Relaxed point defects in Ca5AuCu4N5 (P42/m)

Each is one defect in a periodic cell, named by the atoms that it adds and removes. Nearby atoms may have rearranged, and its site needn't be the most stable one. Unless it was free, the lattice is the bulk crystal's, which may come from another functional.

N in place of one Ca atom (Au4Ca19Cu16N21, charge -1), loosely relaxed in r2SCAN:
60
Lattice="0 8.3313 -6.741 8.3313 0 -6.741 -8.3313 0 -6.741" pbc="T T T"
N -0.77 6.633 -16.866
N 3.941 7.926 -16.404
Ca 0.832 5.804 -15.201
Ca -2.516 7.516 -15.197
N -6.624 7.25 -13.787
N -3.319 5.805 -13.567
N 1.783 7.473 -13.606
N -0.014 4.196 -13.514
Cu -1.673 4.995 -13.46
N 5.051 5.876 -13.513
Cu -4.967 6.627 -13.47
Au -8.303 8.312 -13.48
Cu 1.645 3.363 -13.442
Cu 3.399 6.673 -13.446
Ca -4.196 4.117 -11.882
Ca 4.112 4.23 -11.885
Ca 0.83 5.825 -11.853
Ca -7.48 5.863 -11.884
Ca -2.585 7.423 -11.886
Ca -0.793 2.536 -11.785
Ca 5.828 7.547 -11.803
Cu -6.72 3.285 -10.264
Cu -1.785 4.906 -10.28
Au 0.051 0.147 -10.182
Cu -3.376 1.645 -10.193
Cu 4.997 2.015 -10.208
N -2.597 3.284 -10.182
Cu 1.738 3.415 -10.246
N -5.941 4.877 -10.225
N 2.514 5.079 -10.198
Cu 6.692 5.088 -10.219
Cu 3.337 6.705 -10.188
Au -0.054 8.279 -10.223
N -4.179 0.009 -10.1
N 5.869 3.52 -10.105
Cu -5.025 6.357 -10.124
N -0.981 6.498 -10.085
N 0.69 2.019 -9.839
Ca 2.438 0.987 -8.489
Ca -4.162 4.179 -8.493
Ca 4.117 4.25 -8.472
Ca 0.776 5.683 -8.528
Ca -1.021 2.56 -8.383
Ca 7.469 2.56 -8.391
Ca -2.437 7.48 -8.357
Ca -5.816 0.845 -8.316
N -5.017 2.689 -6.93
Cu 4.903 1.726 -6.759
N 3.256 2.542 -6.789
Au -0.034 0.027 -6.706
N -1.887 0.857 -6.749
N 6.543 0.95 -6.727
Cu -3.466 1.774 -6.673
Cu 1.6 3.333 -6.698
N -0.057 4.139 -6.73
Cu -1.679 4.997 -6.672
Ca 2.509 0.831 -5.071
Ca -0.864 2.531 -5.058
N -3.949 0.422 -3.804
N 0.812 1.726 -3.233

N in place of one Ca atom (Au4Ca19Cu16N21, charge -3), relaxed in r2SCAN:
60
Lattice="0 8.3313 -6.741 8.3313 0 -6.741 -8.3313 0 -6.741" pbc="T T T"
Au 0.033 8.307 -20.162
N -0.874 6.493 -16.898
N 4.275 8.225 -16.423
Ca -2.594 7.363 -15.262
Ca 0.805 5.81 -15.171
N -6.632 7.253 -13.778
Cu 1.635 3.354 -13.544
N -0.035 4.178 -13.454
N -3.348 5.805 -13.484
N 1.753 7.45 -13.497
Au -0.113 8.31 -13.461
Cu -1.684 5.031 -13.363
N 5.023 5.809 -13.433
Cu -4.981 6.636 -13.445
Cu 3.366 6.599 -13.364
Ca -0.826 2.5 -11.766
Ca 4.135 3.878 -11.834
Ca -4.244 4.181 -11.832
Ca 0.825 5.799 -11.824
Ca -7.48 5.86 -11.84
Ca 5.793 7.463 -11.768
Ca -2.794 7.762 -11.779
Cu -1.805 4.956 -10.317
Au 0.018 0.02 -10.168
Cu -3.423 1.644 -10.186
N -2.616 3.306 -10.211
Cu 1.708 3.331 -10.2
Cu -6.692 3.43 -10.174
N 2.511 4.982 -10.178
N -5.886 5.086 -10.163
Cu 3.309 6.632 -10.233
Au -0.076 8.325 -10.201
N 4.109 8.301 -10.151
Cu 6.609 4.885 -10.113
Cu -5.037 6.729 -10.053
N -0.841 6.457 -10.034
Cu 4.969 1.633 -9.944
N 0.667 1.902 -9.858
N 5.791 3.315 -9.684
Ca 2.445 0.846 -8.479
Ca -4.172 4.301 -8.522
Ca 0.807 5.666 -8.488
Ca -5.857 0.802 -8.392
Ca -1.006 2.603 -8.426
Ca 4.065 4.187 -8.38
Ca 7.496 2.487 -8.314
Ca -2.414 7.426 -8.321
N -1.896 0.792 -7.227
N -5.049 2.67 -7.168
Cu -3.484 1.698 -6.871
Cu 4.886 1.694 -6.716
N 3.224 2.493 -6.728
Cu 1.577 3.299 -6.678
N -0.06 4.134 -6.719
N 6.525 0.898 -6.623
Cu -1.692 4.965 -6.616
Ca 2.463 0.834 -5.055
N -3.079 1.781 -5.05
Ca -0.915 2.511 -5.001
N 0.888 1.782 -3.281

N in place of one Ca atom (Au4Ca19Cu16N21, charge -5), loosely relaxed in r2SCAN:
60
Lattice="0 8.3313 -6.741 8.3313 0 -6.741 -8.3313 0 -6.741" pbc="T T T"
N -0.512 6.329 -16.916
Au -0.09 8.289 -16.888
Ca 0.916 5.712 -15.188
Ca -2.586 7.359 -15.241
N 5.102 5.914 -13.806
Cu 3.422 6.599 -13.607
Au -0.051 8.273 -13.57
Cu 1.663 3.303 -13.502
Cu -1.635 4.976 -13.458
Cu -4.933 6.558 -13.465
N 1.793 7.414 -13.544
N 0.024 4.161 -13.445
N -6.54 7.406 -13.444
Au 8.281 8.27 -13.39
N -3.269 5.803 -13.319
Ca 2.541 0.911 -11.845
Ca -0.847 2.484 -11.807
Ca -4.131 4.093 -11.844
Ca -7.393 5.68 -11.83
Ca 0.879 5.815 -11.802
Ca -2.577 7.524 -11.81
Ca 5.674 7.187 -11.719
N 4.059 0.002 -10.174
Cu -3.343 1.631 -10.167
N 0.937 1.73 -10.173
N -1.089 6.601 -10.178
Au 0.026 8.283 -10.176
Cu 4.982 1.611 -10.129
N -2.446 3.243 -10.124
Cu -6.609 3.373 -10.136
Cu 1.532 3.452 -10.11
N -5.667 4.942 -10.122
Cu -1.639 4.882 -10.148
Cu 6.639 4.851 -10.113
Cu -5.002 6.647 -10.129
Cu 3.246 6.674 -10.131
N 5.021 5.905 -9.978
N 5.998 3.079 -9.935
N 2.141 5.137 -9.939
Ca 4.137 4.218 -8.805
Ca -5.889 0.745 -8.536
Ca 2.498 0.846 -8.498
Ca -2.536 7.599 -8.508
Ca -0.852 2.466 -8.45
Ca 7.577 2.495 -8.415
Ca -4.128 4.102 -8.392
Ca 0.688 5.873 -8.391
N -5.135 2.361 -6.999
N 6.548 0.96 -6.81
Cu -3.469 1.641 -6.849
N 3.242 2.477 -6.775
Cu 1.617 3.312 -6.809
N -0.044 4.121 -6.774
Cu -1.685 4.976 -6.815
N -1.804 0.943 -6.662
Cu 4.882 1.666 -6.737
Ca 2.467 0.817 -5.116
Ca -0.926 2.552 -5.043
N 3.986 0.124 -3.472
N 0.876 1.782 -3.481

N in place of one Ca atom (Au4Ca19Cu16N21, charge -2, atomic moments summing to 0.7 μB), loosely relaxed in r2SCAN:
60
Lattice="0 8.3313 -6.741 8.3313 0 -6.741 -8.3313 0 -6.741" pbc="T T T"
N -0.772 6.661 -16.843
N 3.944 7.858 -16.322
Ca 0.834 5.817 -15.202
Ca -2.516 7.518 -15.207
N -6.621 7.257 -13.793
N -3.32 5.812 -13.572
N 1.781 7.482 -13.589
Cu 1.647 3.379 -13.456
N -0.017 4.202 -13.516
N 5.057 5.889 -13.506
Cu -4.972 6.622 -13.463
Au -8.3 8.313 -13.478
Cu -1.676 5.002 -13.441
Cu 3.404 6.683 -13.437
Ca -4.217 4.123 -11.885
Ca 4.135 4.203 -11.878
Ca 0.842 5.832 -11.865
Ca -7.495 5.865 -11.89
Ca -0.797 2.545 -11.789
Ca -2.622 7.448 -11.843
Ca 5.832 7.557 -11.79
Cu -6.772 3.27 -10.297
Cu -1.811 4.915 -10.296
Au 0.06 0.162 -10.192
Cu -3.391 1.651 -10.192
N -2.606 3.284 -10.184
Cu 1.746 3.421 -10.246
N -5.98 4.847 -10.242
N 2.532 5.078 -10.207
Cu 6.697 5.108 -10.229
Cu -5.084 6.356 -10.162
Cu 3.348 6.705 -10.204
Au -0.09 8.28 -10.241
N -4.183 0.012 -10.104
Cu 5.058 1.992 -10.086
N 5.901 3.535 -10.11
N -0.911 6.446 -10.1
N 0.68 2.042 -9.845
Ca 2.462 0.974 -8.534
Ca -4.182 4.209 -8.512
Ca 4.134 4.243 -8.477
Ca 0.794 5.683 -8.524
Ca -1.029 2.559 -8.379
Ca 7.483 2.557 -8.397
Ca -2.427 7.488 -8.392
Ca -5.817 0.842 -8.328
N -5.021 2.698 -6.957
Cu 4.905 1.715 -6.775
N 3.256 2.533 -6.787
Au -0.043 0.029 -6.713
N -1.905 0.853 -6.749
N 6.556 0.962 -6.699
Cu -3.476 1.775 -6.691
Cu 1.595 3.323 -6.718
N -0.061 4.135 -6.74
Cu -1.678 5.005 -6.672
Ca 2.499 0.831 -5.071
Ca -0.882 2.524 -5.061
N -3.913 0.418 -3.717
N 0.847 1.676 -3.222

N in place of one Ca atom (Au4Ca19Cu16N21, charge -4, atomic moments summing to 0.6 μB), loosely relaxed in r2SCAN:
60
Lattice="0 8.3313 -6.741 8.3313 0 -6.741 -8.3313 0 -6.741" pbc="T T T"
Au -0.047 8.273 -20.136
N -0.552 6.322 -16.905
Au -0.052 8.271 -16.894
Ca 0.92 5.723 -15.177
Ca -2.574 7.382 -15.229
N 5.104 5.916 -13.801
Cu 3.425 6.6 -13.601
Au -0.047 8.272 -13.562
Cu 1.662 3.298 -13.504
Cu -1.633 4.974 -13.461
Cu -4.932 6.565 -13.465
N -6.544 7.4 -13.461
N 1.796 7.414 -13.526
N 0.024 4.157 -13.449
N -3.272 5.796 -13.348
Ca 2.537 0.914 -11.847
Ca -0.858 2.486 -11.808
Ca -4.138 4.102 -11.848
Ca -7.394 5.7 -11.832
Ca 0.88 5.794 -11.812
Ca -2.578 7.51 -11.818
Ca 5.683 7.22 -11.748
N 4.069 0.006 -10.179
Cu -3.338 1.615 -10.165
N 0.89 1.756 -10.165
Cu -1.645 4.874 -10.152
N -1.068 6.588 -10.177
Au 0.014 8.288 -10.181
Cu 4.972 1.625 -10.133
N -2.477 3.246 -10.119
Cu -6.604 3.373 -10.137
Cu 1.586 3.439 -10.111
Cu 6.61 4.852 -10.132
N -5.685 4.954 -10.121
Cu -5.009 6.658 -10.135
Cu 3.273 6.653 -10.134
N 5.036 5.917 -9.997
N 6.017 3.079 -9.931
N 2.168 5.144 -9.94
Ca 4.16 4.217 -8.745
Ca -5.896 0.749 -8.528
Ca 2.497 0.841 -8.492
Ca -2.536 7.592 -8.507
Ca -0.865 2.472 -8.442
Ca 7.579 2.483 -8.402
Ca -4.136 4.107 -8.377
Ca 0.691 5.851 -8.383
N -5.136 2.355 -6.994
N 6.543 0.95 -6.803
Cu -3.471 1.637 -6.845
N 3.246 2.486 -6.787
Cu 1.618 3.315 -6.806
N -0.045 4.12 -6.76
Cu -1.686 4.976 -6.81
N -1.808 0.929 -6.671
Cu 4.884 1.673 -6.741
Ca 2.47 0.831 -5.126
Ca -0.931 2.54 -5.054
N 3.963 0.117 -3.472
N 0.875 1.784 -3.491

N in place of one Cu atom (Au4Ca20Cu15N21, charge +2), loosely relaxed in r2SCAN:
60
Lattice="0 8.3313 -6.741 8.3313 0 -6.741 -8.3313 0 -6.741" pbc="T T T"
N -0.914 6.525 -16.932
N 4.154 8.328 -16.85
Ca 0.82 5.791 -15.18
Ca -2.555 7.486 -15.196
Cu 1.613 3.346 -13.495
N -0.024 4.164 -13.496
Cu -1.663 4.985 -13.503
N -3.291 5.802 -13.491
N 4.87 5.848 -13.501
Cu -4.921 6.613 -13.494
Cu 3.296 6.684 -13.483
N -6.527 7.422 -13.493
N 1.676 7.46 -13.496
Ca 5.771 7.392 -11.854
Ca 2.525 0.879 -11.786
Ca -0.835 2.52 -11.803
Ca -4.128 4.181 -11.773
Ca 4.16 4.211 -11.832
Ca 0.817 5.793 -11.81
Ca -2.552 7.484 -11.786
Ca -7.455 5.912 -11.744
Cu -3.346 1.633 -10.167
Cu -6.677 3.438 -10.187
Cu -1.659 4.885 -10.167
Au -0.047 0.016 -10.084
Cu 4.982 1.636 -10.072
N 0.912 1.795 -10.096
N -2.52 3.271 -10.122
N 5.801 3.28 -10.122
Cu 6.628 4.912 -10.065
N -5.82 5.051 -10.132
N 2.5 5.058 -10.109
N -0.941 6.534 -10.08
Cu -5.02 6.698 -10.127
Cu 3.301 6.701 -10.109
N 4.154 8.327 -10.133
Cu 1.641 3.448 -10.039
Ca -5.809 0.881 -8.456
Ca -0.936 2.476 -8.48
Ca 4.186 4.182 -8.465
Ca 0.858 5.908 -8.495
Ca 2.517 0.813 -8.446
Ca 7.487 2.519 -8.444
Ca -4.157 4.205 -8.411
Ca -2.558 7.395 -8.394
Au -0.07 0.06 -6.757
N 6.556 0.876 -6.751
Cu -3.483 1.709 -6.757
N -0.88 4.537 -6.835
N -1.867 0.958 -6.728
Cu 4.96 1.66 -6.744
N 3.367 2.491 -6.742
N -5.088 2.553 -6.748
Cu 1.801 3.277 -6.735
N 0.268 4.103 -6.749
Au 0.009 8.319 -6.748
Ca 2.516 0.81 -5.054
Ca -0.943 2.495 -5.025
Au -0.024 0.003 -3.415
N 0.893 1.801 -3.409

N in place of one Cu atom (Au4Ca20Cu15N21, charge -2), loosely relaxed in r2SCAN:
60
Lattice="0 8.3313 -6.741 8.3313 0 -6.741 -8.3313 0 -6.741" pbc="T T T"
Au 0.025 8.329 -20.152
N -4.097 8.293 -16.86
Au -0.01 8.296 -16.881
N -0.767 6.424 -16.754
Ca -2.47 7.465 -15.164
Ca 0.98 5.762 -15.075
N 2.029 7.504 -13.725
N 5.292 5.818 -13.616
Cu 1.572 3.315 -13.473
N -0.07 4.109 -13.485
N -3.288 5.813 -13.498
N -6.483 7.495 -13.535
Cu -1.671 4.972 -13.446
Cu -4.917 6.618 -13.422
Au 0.018 8.25 -13.441
N 2.5 6.482 -12.961
Ca 3.843 4.689 -12.098
Ca 5.813 7.401 -11.862
Ca 2.52 0.94 -11.821
Ca -0.869 2.487 -11.799
Ca -4.136 4.134 -11.819
Ca -7.444 5.783 -11.775
Ca -2.531 7.516 -11.811
Ca 0.732 5.757 -11.721
N 4.121 0.045 -10.16
Cu 4.96 1.694 -10.228
Cu -6.551 3.386 -10.238
Cu -1.679 4.914 -10.173
Cu 6.554 4.93 -10.219
Cu -4.983 6.708 -10.239
Au 0.046 8.318 -10.211
Cu -3.303 1.623 -10.124
N 0.825 1.821 -10.127
N -2.511 3.283 -10.105
Cu 1.715 3.402 -10.068
N -5.755 5.044 -10.106
N 5.884 3.248 -10.033
N 2.44 5.071 -9.981
N -0.985 6.58 -10.025
Cu 3.342 6.682 -9.996
Ca 2.511 0.868 -8.488
Ca 4.183 4.143 -8.472
Ca -5.756 0.893 -8.443
Ca -0.851 2.515 -8.401
Ca 7.495 2.492 -8.428
Ca -4.1 4.261 -8.426
Ca 0.826 5.823 -8.357
Ca -2.575 7.486 -8.436
N 6.543 0.844 -6.813
N -1.849 0.929 -6.77
N 3.35 2.449 -6.772
N -5.068 2.644 -6.786
Cu 4.974 1.691 -6.662
Cu -3.457 1.773 -6.683
Cu 1.736 3.267 -6.664
N 0.13 4.088 -6.701
Cu -1.486 4.958 -6.735
Ca 2.602 0.622 -5.113
Ca -0.854 2.51 -5.07
N 0.945 1.793 -3.287

N in place of one Cu atom (Au4Ca20Cu15N21, charge +1, atomic moments summing to 0.5 μB), loosely relaxed in r2SCAN:
60
Lattice="0 8.3313 -6.741 8.3313 0 -6.741 -8.3313 0 -6.741" pbc="T T T"
N -0.91 6.515 -16.948
Ca 0.818 5.808 -15.192
Ca -2.55 7.494 -15.21
Cu 1.625 3.353 -13.499
N -0.007 4.169 -13.496
Cu -1.647 4.988 -13.502
N -3.269 5.814 -13.492
N 4.825 5.875 -13.491
Cu -4.905 6.61 -13.492
Cu 3.25 6.686 -13.494
N -6.519 7.395 -13.499
N 1.65 7.483 -13.501
Ca 2.516 0.865 -11.785
Ca -0.841 2.496 -11.817
Ca -4.136 4.166 -11.788
Ca 4.177 4.226 -11.82
Ca 0.813 5.813 -11.801
Ca -7.483 5.858 -11.776
Ca 5.779 7.385 -11.844
Ca -2.546 7.492 -11.769
Cu -3.339 1.63 -10.162
Cu -6.65 3.427 -10.164
Cu -1.689 4.9 -10.207
Au -0.049 0.011 -10.062
N 4.153 -0.001 -10.114
Cu 4.984 1.637 -10.076
N 0.902 1.794 -10.128
N -2.514 3.269 -10.125
N 5.81 3.275 -10.118
Cu 1.654 3.436 -10.056
N -5.825 5.057 -10.138
N 2.49 5.06 -10.111
N -0.934 6.53 -10.056
Cu -5.017 6.698 -10.133
Cu 3.307 6.696 -10.107
N 4.156 8.325 -10.131
Cu 6.613 4.915 -10.019
Ca 2.514 0.832 -8.461
Ca -5.817 0.868 -8.467
Ca -0.911 2.555 -8.459
Ca 4.18 4.167 -8.452
Ca 0.823 5.843 -8.457
Ca 7.487 2.494 -8.429
Ca -4.146 4.226 -8.423
Ca -2.554 7.389 -8.4
Au -0.095 0.064 -6.762
N 6.562 0.842 -6.753
Cu -3.48 1.718 -6.768
Cu 1.814 3.274 -6.758
N -0.93 4.529 -6.823
Au 0.029 8.313 -6.752
N -1.861 0.987 -6.721
Cu 4.985 1.67 -6.747
N 3.38 2.473 -6.742
N -5.079 2.556 -6.749
N 0.259 4.08 -6.697
Ca 2.518 0.827 -5.047
Ca -0.912 2.552 -5.035
Au -0.025 0 -3.429
N 0.893 1.801 -3.401

N in place of one Cu atom (Au4Ca20Cu15N21, charge -1, atomic moments summing to 0.6 μB), loosely relaxed in r2SCAN:
60
Lattice="0 8.3313 -6.741 8.3313 0 -6.741 -8.3313 0 -6.741" pbc="T T T"
N -0.896 6.531 -16.783
Ca 0.824 5.777 -15.169
Ca -2.511 7.514 -15.161
N 2.497 7.163 -13.697
N -0.059 4.149 -13.495
N -3.299 5.818 -13.5
N 5.285 5.832 -13.489
N -6.509 7.472 -13.53
Au 0.03 0.044 -13.43
Cu 1.552 3.273 -13.448
Cu -1.689 4.97 -13.433
N 2.643 5.996 -13.392
Cu -4.916 6.649 -13.421
Au 0.066 8.246 -13.399
Ca 4.112 4.361 -11.899
Ca 2.524 0.909 -11.797
Ca -0.872 2.515 -11.784
Ca -4.167 4.168 -11.781
Ca -7.468 5.82 -11.799
Ca 0.806 5.774 -11.786
Ca -2.523 7.52 -11.802
Ca 5.816 7.457 -11.825
Cu 4.969 1.672 -10.171
Cu -6.605 3.426 -10.212
Cu -1.703 4.926 -10.175
Cu 6.616 4.926 -10.179
Cu -4.997 6.712 -10.211
Au 0.005 0.003 -10.142
N 4.142 0.026 -10.099
Cu -3.35 1.666 -10.113
N -2.547 3.308 -10.082
N 5.778 3.306 -10.124
Cu 1.689 3.442 -10.149
N -5.819 5.081 -10.103
N 2.49 5.086 -10.06
Cu 3.315 6.715 -10.053
N 0.897 1.82 -10.033
N -0.917 6.549 -10.046
Ca 2.496 0.812 -8.426
Ca -5.808 0.91 -8.432
Ca -0.86 2.532 -8.393
Ca 7.458 2.517 -8.447
Ca 4.155 4.165 -8.443
Ca 0.838 5.823 -8.402
Ca -2.529 7.468 -8.406
Ca -4.183 4.33 -8.342
N -1.841 0.945 -6.774
N 6.54 0.883 -6.793
N 3.32 2.452 -6.767
Cu -3.475 1.724 -6.737
Cu 4.963 1.722 -6.687
N -5.074 2.621 -6.745
Cu 1.724 3.304 -6.681
N 0.118 4.107 -6.738
Cu -1.485 4.995 -6.691
Ca 2.534 0.837 -5.057
Ca -0.864 2.525 -5.086
Au 0.019 0.002 -3.486
N 4.157 0.01 -3.4
N 0.907 1.82 -3.326

N in place of one Au atom (Au3Ca20Cu16N21, charge -2), loosely relaxed in r2SCAN:
60
Lattice="0 8.3313 -6.741 8.3313 0 -6.741 -8.3313 0 -6.741" pbc="T T T"
N -0.88 6.499 -16.928
Au -0.002 8.317 -16.751
Ca 0.867 5.76 -15.182
Ca -2.516 7.464 -15.168
Cu 1.696 3.351 -13.493
N 0.047 4.104 -13.488
Cu -1.562 4.971 -13.492
N -3.192 5.766 -13.489
N 5.042 5.811 -13.481
Cu -4.825 6.615 -13.497
Cu 3.416 6.616 -13.493
N -6.426 7.403 -13.499
N 1.794 7.401 -13.515
Ca 2.453 0.778 -11.874
Ca -7.474 5.935 -11.884
Ca -0.782 2.419 -11.834
Ca -4.137 4.149 -11.836
Ca 4.162 4.151 -11.798
Ca 0.859 5.785 -11.805
Ca -2.524 7.478 -11.79
Ca 5.904 7.488 -11.829
N 0.922 1.783 -10.177
N 5.803 3.27 -10.155
Cu -6.618 3.413 -10.224
Cu -1.662 4.893 -10.204
Au 0.02 8.321 -10.24
Cu -3.319 1.626 -10.091
N -2.497 3.264 -10.13
N -5.798 5.045 -10.131
N 2.51 5.055 -10.127
Cu -4.972 6.68 -10.106
Cu 3.352 6.685 -10.108
N 4.189 8.318 -10.127
Cu 4.99 1.627 -9.998
Cu 1.685 3.423 -10.024
Cu 6.655 4.879 -9.983
N -0.914 6.532 -10.016
Ca 2.52 0.823 -8.46
Ca -4.162 4.159 -8.451
Ca -5.878 0.781 -8.38
Ca -0.849 2.544 -8.421
Ca 4.166 4.182 -8.421
Ca 0.844 5.94 -8.354
Ca -2.425 7.541 -8.365
Ca 7.512 2.364 -8.342
Cu 4.756 1.714 -6.993
N 7.472 0.383 -6.857
Au 0.016 0.013 -6.753
Cu -3.392 1.73 -6.778
N -5.041 2.488 -6.75
Cu 1.55 3.334 -6.782
Cu -1.701 4.955 -6.761
N -1.807 0.883 -6.725
N 3.187 2.59 -6.708
N -0.035 4.238 -6.735
N 6.304 1.023 -6.513
Ca 2.558 0.841 -5.068
Ca -0.857 2.544 -5.052
N -4.181 -0.001 -3.442
N 0.908 1.802 -3.299

N in place of one Au atom (Au3Ca20Cu16N21, charge -1, atomic moments summing to 0.7 μB), loosely relaxed in r2SCAN:
60
Lattice="0 8.3313 -6.741 8.3313 0 -6.741 -8.3313 0 -6.741" pbc="T T T"
N -0.89 6.504 -16.951
Au -0.012 8.321 -16.764
Ca 0.867 5.768 -15.185
Ca -2.53 7.469 -15.159
Cu 1.694 3.352 -13.504
N 0.037 4.101 -13.5
Cu -1.575 4.967 -13.498
N -3.204 5.759 -13.489
N 5.057 5.821 -13.469
Cu -4.843 6.604 -13.496
Cu 3.431 6.638 -13.513
N -6.438 7.407 -13.497
N 1.792 7.392 -13.494
Ca 2.466 0.781 -11.868
Ca -7.453 5.907 -11.871
Ca -0.764 2.454 -11.814
Ca 4.164 4.148 -11.795
Ca -4.144 4.15 -11.821
Ca 0.859 5.783 -11.803
Ca -2.533 7.47 -11.792
Ca 5.844 7.463 -11.779
N 0.918 1.786 -10.175
Cu -6.611 3.411 -10.209
Cu -1.665 4.898 -10.192
N -4.176 8.329 -10.172
Au 0.019 8.32 -10.234
Cu -3.324 1.63 -10.089
N -2.493 3.265 -10.134
N 5.808 3.268 -10.132
N -5.795 5.044 -10.122
N 2.512 5.053 -10.131
Cu -4.97 6.679 -10.095
Cu 3.349 6.682 -10.098
N 4.174 8.324 -10.13
Cu 4.99 1.627 -10.003
Cu 1.695 3.419 -10.014
Cu 6.635 4.894 -9.989
N -0.91 6.534 -10.028
Ca 2.511 0.816 -8.467
Ca -4.151 4.162 -8.45
Ca -5.869 0.786 -8.383
Ca 7.525 2.427 -8.4
Ca -0.85 2.544 -8.425
Ca 4.154 4.187 -8.428
Ca 0.853 5.932 -8.364
Ca -2.437 7.523 -8.393
N 7.489 0.438 -6.914
Cu 4.751 1.64 -6.94
Au 0.012 0.011 -6.772
Cu -3.395 1.724 -6.796
Cu 1.582 3.344 -6.791
Cu -1.671 4.978 -6.764
N -1.81 0.877 -6.708
N -5.035 2.504 -6.747
N 3.21 2.552 -6.716
N -0.023 4.21 -6.735
N 6.357 1.012 -6.506
Ca 2.522 0.835 -5.051
Ca -0.861 2.545 -5.058
N 0.89 1.809 -3.306

Ca in place of one N atom (Au4Ca21Cu16N19, charge +1), loosely relaxed in r2SCAN:
60
Lattice="0 8.3313 -6.741 8.3313 0 -6.741 -8.3313 0 -6.741" pbc="T T T"
N -1.025 6.521 -16.862
Au -0.013 8.318 -16.861
N 4.072 8.268 -16.657
Ca 0.45 5.615 -15.236
Ca -2.546 7.535 -15.145
Ca 3.047 6.862 -14.97
Au 0.386 8.261 -13.839
N 4.932 5.894 -13.665
N -6.54 7.433 -13.553
N -0.072 4.12 -13.45
N -3.292 5.857 -13.455
Au -0.012 0.011 -13.412
Cu 1.624 3.362 -13.442
Cu -1.696 4.981 -13.34
Cu -4.931 6.653 -13.254
Cu 3.385 6.477 -12.541
Ca 2.469 0.884 -11.821
Ca -0.914 2.503 -11.799
Ca 4.148 4.025 -11.767
Ca -4.162 4.151 -11.753
Ca -7.578 5.823 -11.801
Ca 0.782 5.77 -11.762
Ca -2.406 7.537 -11.82
Ca 5.806 7.538 -11.794
Cu -4.974 6.688 -10.757
N 0.811 1.859 -10.211
Cu 1.651 3.472 -10.216
Cu 6.543 4.872 -10.236
Cu 3.324 6.698 -10.172
N -4.193 0.031 -10.063
Cu -3.339 1.644 -10.131
Cu 4.968 1.57 -10.13
N 5.791 3.207 -10.084
N -2.541 3.294 -10.086
Cu -6.635 3.503 -10.117
Cu -1.714 4.933 -10.123
N -0.844 6.541 -10.112
N 2.532 5.036 -9.976
N -5.848 5.192 -9.905
Ca 2.486 1.37 -8.577
Ca -5.817 0.853 -8.417
Ca -0.881 2.504 -8.397
Ca 7.45 2.484 -8.416
Ca -4.14 4.011 -8.387
Ca 4.208 4.269 -8.387
Ca 0.842 5.794 -8.394
Ca -2.35 7.513 -8.447
N 6.496 0.91 -6.786
N -1.748 0.852 -6.715
Cu -3.403 1.64 -6.67
Cu 4.866 1.714 -6.714
N -5.065 2.49 -6.722
N 3.273 2.64 -6.701
N -0.078 4.187 -6.715
Cu -1.731 5.045 -6.749
Cu 1.597 3.401 -6.636
Ca -0.849 2.468 -5.093
Ca 2.512 0.886 -5.03
Au 0.032 0.042 -3.389
N 0.943 1.855 -3.366

Ca in place of one N atom (Au4Ca21Cu16N19, charge +3), loosely relaxed in r2SCAN:
60
Lattice="0 8.3313 -6.741 8.3313 0 -6.741 -8.3313 0 -6.741" pbc="T T T"
N -1.03 6.552 -16.887
Au 0.014 8.328 -16.819
N 4.058 8.275 -16.632
Ca 0.419 5.594 -15.273
Ca -2.541 7.516 -15.148
Ca 3.042 6.847 -14.953
N 4.854 5.894 -13.711
N -6.545 7.427 -13.554
Au 0.343 8.183 -13.647
N -3.287 5.843 -13.472
Au -0.008 0.023 -13.426
Cu 1.658 3.34 -13.438
N -0.025 4.13 -13.443
Cu -1.678 4.981 -13.362
Cu -4.929 6.65 -13.262
Cu 3.587 6.394 -12.426
Ca 2.469 0.856 -11.807
Ca -0.904 2.519 -11.802
Ca -4.166 4.162 -11.772
Ca -7.572 5.833 -11.806
Ca 0.742 5.794 -11.781
Ca -2.42 7.521 -11.81
Ca 5.874 7.62 -11.764
Ca 4.177 3.896 -11.748
Cu -4.974 6.686 -10.729
Cu 1.656 3.487 -10.252
N 0.799 1.886 -10.156
Cu 6.542 4.886 -10.238
Cu 3.272 6.746 -10.195
N -4.195 0.02 -10.058
Cu -3.36 1.648 -10.145
Cu 4.972 1.566 -10.094
N 5.803 3.207 -10.08
N -2.551 3.285 -10.106
Cu -6.636 3.506 -10.101
Cu -1.729 4.929 -10.112
N 2.549 5.071 -10.115
N -0.853 6.534 -10.115
N -5.861 5.197 -9.882
Ca 2.455 1.347 -8.555
Ca -5.84 0.849 -8.417
Ca -0.891 2.532 -8.409
Ca 7.458 2.487 -8.413
Ca -4.157 3.978 -8.413
Ca 4.194 4.26 -8.398
Ca 0.835 5.807 -8.41
Ca -2.352 7.525 -8.446
N 6.494 0.929 -6.772
N -1.654 0.826 -6.745
Cu -3.351 1.593 -6.736
Cu 4.853 1.727 -6.739
N -5.029 2.426 -6.727
N 3.235 2.647 -6.713
Cu 1.562 3.438 -6.678
N -0.125 4.232 -6.727
Cu -1.788 5.056 -6.707
Ca -0.844 2.483 -5.083
Ca 2.504 0.99 -5.016
Au 0.048 0.032 -3.394
N 0.915 1.871 -3.405
